Relaxed structures: amorphous Zr29Bi21Pb19Te31 oxide

A learned potential made each cell by melting and quenching, and DFT then relaxed it at 0 K.

A cell of the glass, with its volume free (Bi8O63Pb7Te11Zr11), relaxed in r2SCAN+rVV10:
100
Lattice="11.7741 0 0 0 11.7741 0 0 0 11.7741" pbc="T T T"
O 1.747 6.619 0.058
O 3.221 1.964 0.495
O 9.231 3.132 0.569
O 4.556 8.207 0.742
Bi 5.319 1.325 0.889
O 1.042 3.734 0.936
Te 9.627 7.229 1.135
O 11.524 1.352 1.214
O 1.933 11.522 1.201
O 7.76 0.411 1.322
O 6.343 3.56 1.409
O 1.189 8.811 1.428
Bi 11.603 10.893 1.475
Zr 3.137 9.6 1.572
O 10.927 6.119 1.818
O 3.291 5.178 1.874
O 4.612 11.041 1.891
Bi 1.664 1.937 2.059
Te 5.972 5.306 2.119
Bi 1.53 6.683 2.238
Pb 6.593 9.347 2.452
O 9.259 10.458 2.812
O 7.764 5.503 2.915
O 3.179 8.02 2.961
Te 8.393 0.372 3.092
O 4.783 1.687 3.094
O 5.918 7.218 3.391
O 0.228 0.304 3.561
O 2.584 10.587 3.563
O 6.723 11.476 3.677
O 5.311 4.65 3.797
O 11.758 9.472 3.784
Zr 4.406 11.62 3.926
Pb 3.099 4.035 4.212
O 9.707 7.338 4.343
O 5.004 9.633 4.358
Pb 6.322 2.734 4.5
O 7.71 8.809 4.467
Zr 7.718 6.698 4.579
Zr 4.369 7.67 4.577
Zr 9.74 9.374 4.589
Te 1.02 10.806 4.693
Pb 10.789 5.399 4.847
O 2.941 6.196 5.036
O 2.868 1.013 5.06
O 8.819 11.242 5.334
O 5.425 0.674 5.718
O 8.598 5.243 5.806
O 4.481 3.092 5.931
O 6.07 6.823 5.873
Pb 6.625 10.163 6.132
O 1.456 4.227 6.202
O 10.892 10.012 6.152
O 0.057 6.928 6.317
Te 3.882 1.368 6.614
O 4.06 7.989 6.76
O 3.743 10.901 6.77
O 10.649 3.861 6.973
Bi 1.956 6.304 7
O 8.893 8.645 7.027
O 1.573 9.125 7.007
Zr 9.623 11.507 7.181
O 8.539 1.977 7.335
O 11.199 0.825 7.617
Te 0.549 3.267 7.574
Zr 8.633 4.233 7.642
Zr 11.319 8.548 7.628
Te 5.369 6.841 7.68
O 6.339 8.404 8.145
Te 3.026 9.739 8.059
O 6.836 3.556 8.311
O 7.574 6.181 8.274
Te 6.957 1.581 8.375
O 7.932 11.5 8.395
O 10.104 7.037 8.554
Te 8.338 7.889 8.681
O 10.524 10.203 8.664
O 0.895 4.668 8.772
O 2.023 11.154 8.934
O 0.768 7.949 9.198
Zr 11.752 11.773 9.433
O 9.389 4.255 9.491
O 4.144 7.484 9.551
O 7.437 1.709 10.219
Pb 11.046 5.796 10.207
O 1.212 1.398 10.27
O 10.217 0.821 10.472
O 4.573 0.288 10.687
Pb 8.381 11.434 10.837
Zr 2.685 0.117 10.975
Te 5.352 7.444 10.991
O 0.27 10.467 11.029
Bi 7.815 3.998 11.136
Zr 1.056 8.566 11.083
O 5.084 5.632 11.278
O 2.784 9.716 11.274
Bi 11.079 2.698 11.4
O 8.741 6.164 11.626
O 10.733 8.077 11.613
Bi 2.779 4.614 11.685

A cell of the glass, with its volume free (Bi8O65Pb7Te12Zr11), relaxed in r2SCAN+rVV10:
103
Lattice="11.983 0 0 0 11.983 0 0 0 11.983" pbc="T T T"
O 8.303 8.183 0.021
O 1.249 0.971 0.219
Zr 11.842 11.338 0.229
Bi 5.219 7.204 0.254
O 10.676 9.589 0.412
Zr 1.854 6.331 0.455
Te 8.386 10.015 0.487
O 3.77 5.558 0.653
O 0.747 4.724 0.843
O 4.539 1.591 0.967
O 6.53 10.176 1.105
O 7.602 2.181 1.25
Te 2.397 9.489 1.192
O 10.881 0.375 1.669
O 8.323 4.671 1.726
O 10.567 7.233 1.72
Te 6.66 3.797 1.823
Pb 10.228 2.93 1.904
O 1.584 7.884 1.873
Bi 2.101 2.936 2.036
O 6.017 5.967 2.035
O 0.669 10.331 2.098
O 4.724 8.394 2.232
O 8.943 9.753 2.267
Te 4.396 0.415 2.436
Zr 10.96 9.203 2.564
Te 6.348 9.154 2.948
O 2.657 0.9 2.962
Pb 8.59 6.547 3.014
O 0.302 2.65 3.085
Te 0.14 6.12 3.467
O 3.341 3.958 3.575
Bi 11.778 0.483 3.672
Bi 4.597 6.139 3.667
O 5.203 1.513 3.751
O 9.804 1.743 3.85
O 10.497 5.242 3.815
O 5.65 10.56 3.943
O 11.599 7.831 4.077
O 10.706 10.396 4.181
O 5.949 4.712 4.526
O 5.92 7.75 4.534
Zr 4.543 3.154 5.002
O 8.353 9.051 4.951
O 0.836 5.822 5.231
O 8.704 3.958 5.279
Te 9.473 2.003 5.718
O 10.66 0.398 5.822
O 8.194 6.555 5.762
Bi 5.688 0.003 5.929
Zr 9.602 10.402 5.944
Te 7.086 8.102 6.11
O 6.288 2.745 6.222
O 11.007 3.032 6.163
Bi 10.289 5.089 6.216
Pb 1.157 7.889 6.245
O 4.005 4.68 6.296
O 7.728 11.416 6.306
Zr 7.06 4.699 6.405
O 3.851 1.96 6.573
O 5.986 6.452 6.902
O 10.965 9.081 6.854
O 4.86 10.23 7.006
Pb 1.944 4.295 7.13
O 2.556 6.465 7.64
O 8.521 9.203 7.684
O 8.712 4.73 7.834
O 9.727 11.346 7.931
Zr 5.142 2.538 8.045
O 11.92 7.019 8.044
Pb 11.772 0.26 8.123
O 6.12 0.643 8.123
Zr 4.479 5.985 8.131
Te 10.106 7.911 8.131
O 6.156 4.309 8.271
Zr 7.828 11.222 8.402
O 10.346 1.999 8.729
O 4.436 8.11 8.714
O 3.632 4.076 8.79
Te 4.652 9.933 8.848
O 6.432 10.001 9.428
O 1.268 1.839 9.454
Pb 1.651 7.822 9.514
Bi 7.94 4.956 9.819
O 10.42 8.655 9.812
O 8.332 0.307 10.138
O 4.875 2.408 10.132
O 8.046 2.849 10.231
O 5.09 5.953 10.154
Te 9.733 1.581 10.423
O 11.005 0.015 10.495
O 2.247 5.67 10.479
Pb 0.324 4.327 10.554
O 9.852 5.742 10.727
Te 2.445 1.32 10.777
Zr 4.123 4.319 10.817
O 0.345 7.175 11.328
Bi 6.463 1.594 11.424
O 2.508 3.106 11.391
Zr 10.351 7.466 11.61
O 1.506 10.152 11.627
O 3.206 8.162 11.878
O 6.014 3.875 11.968

A cell of the glass, with its volume free (Bi8O65Pb7Te12Zr11), relaxed in r2SCAN+rVV10:
103
Lattice="11.8321 0 0 0 11.8321 0 0 0 11.8321" pbc="T T T"
Zr 9.208 11.016 0.052
Zr 4.434 3.756 0.217
O 7.366 11.801 0.217
O 0.642 2.468 0.332
Bi 6.656 8.186 0.441
O 8.316 3.164 0.472
O 5.386 2.027 0.578
Zr 10.234 2.519 0.61
O 10.843 9.937 0.681
O 2.472 7.627 1.039
Te 2.299 1.322 1.431
Bi 5.666 11.743 1.414
O 9.748 0.7 1.481
Bi 7.785 4.944 1.547
O 5.629 4.626 1.785
O 2.995 3.04 1.861
O 8.141 7.626 2.112
O 11.804 7.635 2.053
O 6.303 9.609 2.198
O 10.438 3.371 2.449
Te 1.516 6.652 2.434
O 8.817 10.329 2.432
O 0.711 1.306 2.464
Pb 3.181 9.719 2.54
O 1.044 10.394 2.602
Zr 11.028 9.472 2.694
O 2.993 0.535 3.089
O 6.721 0.71 3.073
Bi 8.841 0.602 3.385
Bi 0.63 3.423 3.382
Te 7.786 8.953 3.426
Pb 5.287 3.151 3.549
O 7.6 3.655 3.678
O 2.471 7.715 3.68
O 10.827 11.19 3.962
O 0.318 5.87 4.11
O 9.659 8.707 4.164
Zr 0.951 11.782 4.231
O 9.369 5.64 4.294
Bi 5.144 6.944 4.708
O 0.166 8.914 4.724
O 0.168 1.851 4.813
Te 9.154 3.838 4.753
O 2.638 10.487 4.891
O 4.705 4.926 5.045
O 8.343 10.667 5.137
Te 10.967 6.555 5.431
Pb 4.116 0.265 5.52
O 1.734 3.786 5.454
O 5.687 10.451 5.609
Zr 1.961 8.644 5.669
Zr 10.397 10.058 5.8
O 3.703 7.612 6.049
O 6.655 6.447 6.157
O 0.293 11.097 6.189
O 8.233 4.005 6.402
O 10.883 4.925 6.419
O 0.807 7.036 6.601
Te 7.159 11.133 6.556
Te 0.794 2.74 6.722
O 1.926 1.222 6.773
Te 6.28 4.77 6.954
Bi 2.705 5.484 7.124
O 9.49 11.456 7.15
O 10.488 8.809 7.439
O 1.826 9.268 7.56
O 7.291 9.627 7.651
O 3.594 11.483 7.763
Zr 1.329 11.249 7.998
O 1.929 3.647 8.052
O 4.827 5.481 8.136
Pb 9.726 4.655 8.489
O 7.394 5.306 8.483
O 11.603 0.766 8.597
Zr 0.378 8.025 8.614
Te 9.777 0.63 8.836
O 1.935 6.536 8.94
Te 3.716 1.203 8.962
Bi 8.772 8.718 8.992
O 10.521 6.757 9.192
O 0.283 10.014 9.333
O 2.19 0.426 9.745
Te 4.878 9.487 9.683
O 9.322 10.758 9.688
O 5.944 7.882 9.775
O 5.068 0.434 9.965
Zr 5.971 5.747 9.984
O 3.254 8.696 10.209
O 5.713 3.815 10.479
Te 1.002 3.554 10.627
Pb 6.983 1.89 10.684
O 0.62 7.861 10.749
O 9.986 0.954 10.875
O 2.902 3.058 10.884
Zr 2.517 6.86 10.878
O 10.783 4.063 11.062
O 4.237 5.813 11.194
O 8.316 9.113 11.327
O 7.405 5.997 11.409
O 5.29 9.907 11.448
Pb 1.056 10.04 11.427
O 1.338 5.216 11.537
Pb 10.689 6.469 11.507

A cell of the glass, with its volume free (Bi8O65Pb7Te12Zr11), relaxed in r2SCAN+rVV10:
103
Lattice="11.9562 0 0 0 11.9562 0 0 0 11.9562" pbc="T T T"
O 5.947 11.718 0.183
O 6.485 6.297 0.277
Te 4.749 5.637 0.489
O 4.16 7.702 0.506
O 0.774 5.028 0.708
O 2.821 10.007 0.752
O 5.681 3.865 0.933
Pb 11.146 7.235 0.923
O 8.212 9.815 0.903
Zr 7.828 4.64 1.054
O 3.617 1.039 1.281
O 11.265 3.156 1.38
O 9.441 5.819 1.646
Te 2.658 8.308 1.606
Bi 1.325 11.667 1.738
Zr 9.84 1.661 1.773
Te 4.915 11.71 1.778
O 8.367 0.301 1.933
O 8.471 3.113 2.159
O 11.113 0.072 2.396
O 4.472 5.796 2.364
O 5.88 1.165 2.641
Pb 4.4 2.924 2.562
Zr 0.047 4.471 2.817
O 10.146 8.316 2.771
O 1.057 9.636 2.764
O 7.163 5.759 2.941
Bi 8.626 10.11 2.941
O 0.119 6.548 2.966
Te 5.969 7.288 3.039
O 3.811 8.967 3.119
Zr 9.105 6.583 3.607
O 10.763 2.326 3.703
O 7.679 8.171 3.677
O 6.505 10.723 3.776
O 1.406 3.554 3.85
O 1.394 0.365 4.002
O 10.31 4.777 4.041
Zr 11.805 8.495 4.077
Zr 11.33 0.213 4.441
O 4.186 0.217 4.514
Bi 2.815 10.037 4.68
Te 6.052 0.294 4.787
Te 9.481 3.182 4.823
O 5.44 6.933 4.796
O 11.141 10.246 4.837
Bi 2.048 2.059 5.309
O 10.321 7.478 5.273
O 1.457 8.342 5.309
O 9.562 0.997 5.448
O 8.303 5.891 5.4
Bi 6.358 5.038 5.888
O 0.241 1.167 6.105
O 10.531 3.376 6.382
O 3.924 9.042 6.356
O 5.886 11.164 6.357
O 4.371 3.674 6.476
Bi 6.024 8.804 6.557
Pb 2.532 7.239 6.941
Te 9.83 6.828 7.015
O 1.686 3.761 7.158
Zr 10.473 1.328 7.304
O 11.619 6.204 7.276
O 5.545 6.536 7.32
O 7.372 4.715 7.824
O 9.975 8.553 7.872
Te 3.387 3.491 8.043
Te 11.861 9.871 8.041
O 10.613 11.356 7.956
O 3.289 1.644 8.13
Zr 11.71 4.26 8.119
Bi 4.012 11.182 8.177
Pb 7.732 11.457 8.233
O 8.746 1.763 8.338
O 5.659 9.715 8.457
O 11.601 2.281 8.653
O 1.244 11.068 8.846
O 9.907 4.477 8.909
O 1.821 8.354 8.865
O 7.407 7.605 9.013
Te 6.184 6.203 9.132
O 5.674 0.327 9.163
Zr 8.17 3.485 9.257
O 5.934 3.131 9.359
O 4.684 7.24 9.745
O 0.707 4.693 9.869
O 11.47 9.493 9.853
Pb 2.31 6.54 10.235
O 3.611 10.404 10.151
O 8.408 10.602 10.237
Pb 9.263 8.541 10.261
Bi 11.576 0.634 10.373
Te 5.553 1.691 10.493
Zr 1.726 9.801 10.58
O 7.389 1.504 10.838
Pb 5.52 9.175 10.753
O 8.25 4.192 11.154
O 0.757 2.265 11.337
Te 11.725 3.888 11.483
O 1.46 8.07 11.678
O 0.663 11.191 11.658
O 9.857 0.943 11.8
Zr 8.085 11.685 11.949

A cell of the glass, with its volume free (Bi8O64Pb8Te11Zr11), relaxed in r2SCAN+rVV10:
102
Lattice="12.3024 0 0 0 12.3024 0 0 0 12.3024" pbc="T T T"
O 5.672 9.873 0.035
Te 3.74 1.875 0.11
Bi 1.759 6.45 0.058
Bi 3.604 10.577 0.278
O 4.706 0.162 0.601
O 2.562 3.689 0.627
Zr 5.6 6.324 0.597
Pb 11.085 4.459 0.723
O 7.13 7.566 0.656
Te 0.694 0.733 0.916
O 3.653 6.4 1.082
Te 9.695 10.949 1.056
O 8.977 3.943 1.154
O 7.21 1.77 1.286
O 8.568 9.361 1.315
O 1.059 8.013 1.413
O 6.391 4.687 1.564
O 11.411 0.05 1.672
O 11.078 9.739 1.694
Zr 6.455 9.258 1.835
O 4.317 2.329 1.875
O 1.901 11.828 1.884
O 10.536 7.05 2.248
O 4.187 9.828 2.301
Zr 5.871 0.784 2.369
O 1.285 5.226 2.41
O 6.718 11.263 2.385
Te 2.82 4.04 2.467
Pb 9.275 2.014 2.611
O 11.222 3.412 2.638
O 5.654 7.5 2.639
Te 7.863 5.218 2.842
O 9.449 11.02 3.069
Zr 9.519 8.511 3.18
O 1.782 2.647 3.307
Pb 0.18 7.147 3.286
Pb 3.549 7.801 3.257
O 7.456 9.259 3.752
Pb 2.859 11.143 3.817
O 4.417 0.368 3.883
O 8.365 3.738 3.909
O 7.157 0.908 4.027
O 6.486 5.486 4.214
O 8.594 7.062 4.203
Pb 11.514 11.514 4.175
Zr 7.77 11.309 4.321
Bi -0.001 3.317 4.356
O 10.727 9.05 4.695
O 11.289 1.549 4.91
Zr 6.659 7.545 4.863
O 4.771 8.401 5.121
O 9.446 11.708 5.532
O 6.084 11.386 5.611
Te 5.118 0.77 5.821
Pb 7.333 4.333 6.18
O 7.075 9.064 6.365
O 0.049 10.623 6.476
O 6.996 6.524 6.644
O 3.774 12.063 6.613
Bi 9.788 1.169 6.661
Zr 10.914 9.212 6.73
Bi 5.087 9.808 6.865
O 9.53 4.404 7.012
O 9.684 7.252 6.974
Te 10.835 5.747 7.053
O 12.204 7.773 7.226
O 6.406 1.14 7.394
O 9.219 9.658 7.799
O 11.348 0.584 7.895
Zr 7.923 7.982 7.907
Bi 0.518 11.401 8.374
O 8.659 12.299 8.464
O 6.121 10.986 8.64
O 5.951 8.3 8.667
O 11.184 5.918 8.897
O 11.415 9.851 9.005
Te 6.915 0.362 9.12
O 1.592 9.266 9.213
Zr 0.142 7.615 9.272
O 7.651 6.323 9.363
Te 5.806 6.269 9.601
O 1.817 6.681 9.736
Zr 9.446 10.608 9.681
Te 3.164 8.369 9.754
O 8.218 8.834 9.99
O 4.125 10.033 10.181
Te 10.56 1.786 10.37
Zr 6.24 9.658 10.357
O 8.745 2.182 10.551
O 7.616 11.234 10.612
O 10.478 12.239 10.613
O 5.386 7.574 10.97
O 5.956 5.177 11.199
O 11.875 7.683 11.22
O 5.117 2.557 11.424
O 2.66 8.347 11.602
O 10.178 9.878 11.603
O 0.903 12.026 11.681
Pb 9.187 7.614 11.787
O 11.158 2.234 12.111
Bi 7.306 3.248 12.061
Bi 0.119 9.49 12.268

A cell of the glass, with its volume free (Bi8O65Pb7Te12Zr11), relaxed in r2SCAN+rVV10:
103
Lattice="11.8064 0 0 0 11.8064 0 0 0 11.8064" pbc="T T T"
O 1.174 8.479 0.172
Pb 1.946 1.026 0.342
O 3.955 9.299 0.32
O 8.838 1.882 0.366
O 10.211 9.135 0.352
Te 7.176 2.658 0.709
O 4.14 5.964 0.714
Zr 5.54 10.523 0.788
O 7.004 9.111 0.934
O 11.412 0.438 1.079
Te 3.502 4.225 1.123
O 8.968 6.871 1.374
O 6.813 0.049 1.735
O 7.971 4.134 1.685
Bi 6.094 6.17 1.816
Zr 8.805 8.754 2.001
Pb 2.376 9.112 2.127
O 9.379 10.882 2.162
O 2.251 11.415 2.282
O 5.103 4.259 2.373
O 2.281 4.591 2.528
O 4.749 10.419 2.647
Te 11.05 11.563 2.798
O 11.04 4.064 3.042
Te 10.705 6.147 2.968
O 7.67 2.067 3.155
O 4.742 7.415 3.197
O 10.273 8.132 3.341
Bi 1.173 2.904 3.382
Te 7.333 0.265 3.521
O 10.356 1.32 3.557
O 3.377 2.13 3.643
O 7.448 9.186 3.612
Zr 3.541 0.08 3.758
Zr 9.166 3.411 3.759
O 9.131 5.526 3.829
Zr 5.386 9.006 4.032
O 5.619 0.616 4.235
Bi 5.192 3.198 4.535
O 0.863 9.344 4.481
O 11.649 6.401 4.66
O 3.885 10.075 4.987
O 2.061 0.171 5.138
O 7.559 3.766 5.124
O 1.373 3.857 5.219
Bi 2.641 5.973 5.189
O 9.958 10.144 5.177
Zr 11.148 8.408 5.343
O 4.571 5.105 5.486
O 10.001 3.066 5.596
O 8.881 7.791 5.694
O 6.171 8.437 5.828
Te 8.199 9.568 5.805
Bi 7.079 5.834 5.926
Zr 2.079 10.043 5.979
Pb 10.739 0.676 6.198
O 2.523 7.971 6.389
O 8.564 0.978 6.626
Bi 11.521 4.551 6.586
O 4.803 2.444 6.691
Pb 2.462 1.625 7.119
Zr 8.36 3.028 7.069
O 8.902 5.387 7.059
O 0.39 9.408 7.086
O 1.73 5.625 7.152
O 11.112 7.143 7.188
O 0.182 2.484 7.54
O 6.646 4.308 7.542
O 8.854 9.347 7.671
O 2.202 11.231 7.724
Te 5.357 8.381 7.755
Zr 9.199 7.227 7.924
O 5.925 10.17 7.928
O 6.948 7.259 7.953
Zr 1.219 7.534 7.961
O 6.944 1.966 8.383
Te 5.416 3.041 8.378
O 9.674 3.001 8.532
Pb 7.823 11.537 8.55
O 11.196 0.255 8.723
Zr 0.8 10.562 9.05
O 4.421 1.208 9.058
O 2.31 8.888 9.108
Te 11.331 2.298 9.357
O 11.757 4.35 9.414
O 11.435 8.821 9.646
O 1.332 6.459 9.731
O 5.166 8.216 9.728
O 1.579 2.439 9.818
Te 1.828 4.501 9.781
O 9.267 6.858 9.853
Te 4.33 11.368 9.922
Pb 7.344 8.389 10.505
O 6.132 11.058 10.578
O 1.523 11.326 10.661
Bi 3.215 7.784 10.781
O 7.106 3.714 10.957
Te 11.333 7.863 11.271
Bi 8.696 5.309 11.447
O 6.872 6.389 11.478
Pb 9.643 11.695 11.577
O 4.158 0.27 11.711
O 1.829 4.644 11.681
